Relaxed structures from a DFT study of C on O's site in SiO2 (P3221)

They can include metastable forms, forms that only their symmetry keeps from distorting, and reference structures, such as a clean host or a free molecule. Many lattices were held, and may come from another functional. Learned potentials proposed many of the starting structures, and made any amorphous part.

A supercell with the defect (1 C, 95 O and 48 Si atoms, charge -1, net moment 1 μB), relaxed in HSE06:
144
Lattice="-12.2981 4.2602 0 -2.4596 -12.7805 0 7.3788 4.2602 10.8321" pbc="T T T"
Si -8.558 -6.27 0.028
Si -3.617 -6.257 0.009
Si -6.097 -2.022 0.007
Si -1.147 -2 0.009
O -4.63 -10.264 0.627
O -12.005 -5.988 0.624
O -7.088 -6.043 0.644
O -7.092 2.483 0.646
O -2.174 -5.978 0.675
O -9.555 -1.763 0.653
O -4.647 -1.763 0.656
O -12.009 2.51 0.687
O -2.168 -10.98 1.129
O -2.177 -2.497 1.146
O -9.554 1.744 1.128
O -4.617 1.755 1.111
O -9.55 -6.67 1.232
O -4.621 -6.748 1.178
O -12.015 -2.49 1.161
O -7.106 -2.519 1.167
Si -3.621 -10.759 1.782
Si -11.035 -6.478 1.815
Si -6.08 -6.52 1.808
Si -1.165 -6.498 1.817
Si -8.554 -2.252 1.82
Si -3.624 -2.251 1.802
Si -10.98 2.001 1.826
Si -6.061 1.98 1.781
O -11.549 -7.869 2.423
O -6.534 0.574 2.402
O -1.674 0.642 2.438
O -6.587 -7.895 2.468
O -1.677 -7.882 2.46
O -9.094 -3.616 2.486
O -4.13 -3.632 2.455
O -11.504 0.615 2.457
O -3.552 -9.643 2.945
O -5.971 3.101 2.935
O -11.003 -5.359 2.979
O -6.017 -5.386 2.957
O -1.079 -5.389 2.984
O 1.428 -1.158 2.991
O -8.46 -1.118 2.956
O -3.539 -1.124 2.95
Si -7.525 -8.54 3.615
Si -2.604 -8.527 3.611
Si -10.034 -4.253 3.634
Si -5.071 -4.258 3.605
Si -0.142 -4.246 3.627
Si -7.506 0.028 3.579
Si -2.6 0.01 3.602
Si -9.924 4.241 3.638
O -8.387 1.227 4.143
O -8.466 -7.404 4.256
O -3.535 -7.394 4.275
O -10.963 -3.123 4.302
O -6.001 -3.118 4.251
O -1.076 -3.102 4.256
O -3.542 1.142 4.254
O 1.404 1.1 4.288
O -6.592 -0.616 4.746
O -8.91 3.676 4.734
O -1.674 -9.177 4.754
O -9.098 -4.916 4.767
O -4.137 -4.892 4.757
O 0.78 -4.877 4.785
O -1.671 -0.613 4.757
O -4.119 3.633 4.771
Si -8.565 -6.29 5.416
Si -3.624 -6.264 5.42
Si 1.282 -6.25 5.45
Si -6.086 -1.988 5.402
Si -1.136 -1.983 5.428
Si 1.314 2.235 5.424
Si -8.452 2.251 5.436
Si -3.592 2.258 5.421
O -6.891 2.538 5.906
O -2.115 2.502 6.021
O -7.113 -6.023 6.063
O -2.182 -6.019 6.088
O -9.555 -1.782 6.074
O -4.638 -1.746 6.059
O 0.289 -1.724 6.085
O 2.758 2.515 6.079
O -7.091 -2.503 6.55
O -2.187 -2.496 6.546
O -4.647 -6.752 6.565
O 0.275 -6.727 6.617
O -4.534 1.772 6.633
O 0.313 1.758 6.595
O -7.098 5.986 6.581
C 2.961 -2.695 6.773
Si -6.097 -6.512 7.216
Si -8.532 -2.258 7.222
Si -3.626 -2.256 7.206
Si 1.327 -2.303 7.236
Si -6.046 2.018 7.17
Si -1.153 1.99 7.211
Si 3.748 1.976 7.234
Si -1.189 -6.531 7.254
O -1.694 -7.944 7.845
O -4.147 -3.641 7.847
O 0.527 -3.605 7.835
O -6.537 0.641 7.847
O -1.699 0.618 7.847
O -9.035 -3.656 7.854
O 3.196 0.613 7.875
O -4.134 4.887 7.868
O -6.021 3.14 8.345
O -6.018 -5.391 8.373
O 3.865 -5.43 8.397
O -3.549 -1.153 8.38
O 1.283 -1.157 8.429
O -1.109 3.1 8.384
O 3.856 3.099 8.391
O -1.172 -5.471 8.466
Si 2.332 -8.531 9.016
Si -5.069 -4.26 9.016
Si -0.247 -4.277 9.046
Si -7.528 0.037 8.966
Si -2.608 -0.016 9.018
Si 2.262 -0.042 9.023
Si -0.162 4.234 9.021
Si -5.076 4.251 9.013
O 1.396 -7.385 9.647
O -5.996 -3.125 9.673
O 3.864 -3.143 9.73
O -3.538 1.109 9.693
O 1.357 1.121 9.688
O -5.983 5.399 9.686
O -1.086 5.386 9.657
O -1.197 -3.207 9.789
O 0.78 -4.881 10.144
O -6.569 -0.604 10.12
O -4.131 -4.896 10.163
O -1.657 -0.643 10.159
O 3.228 -0.631 10.182
O -4.139 3.613 10.162
O 0.764 3.617 10.186
O 5.724 3.639 10.184
Si 1.307 -6.252 10.793
Si -6.078 -1.968 10.797
Si -3.625 2.245 10.831
Si -1.159 6.506 10.817
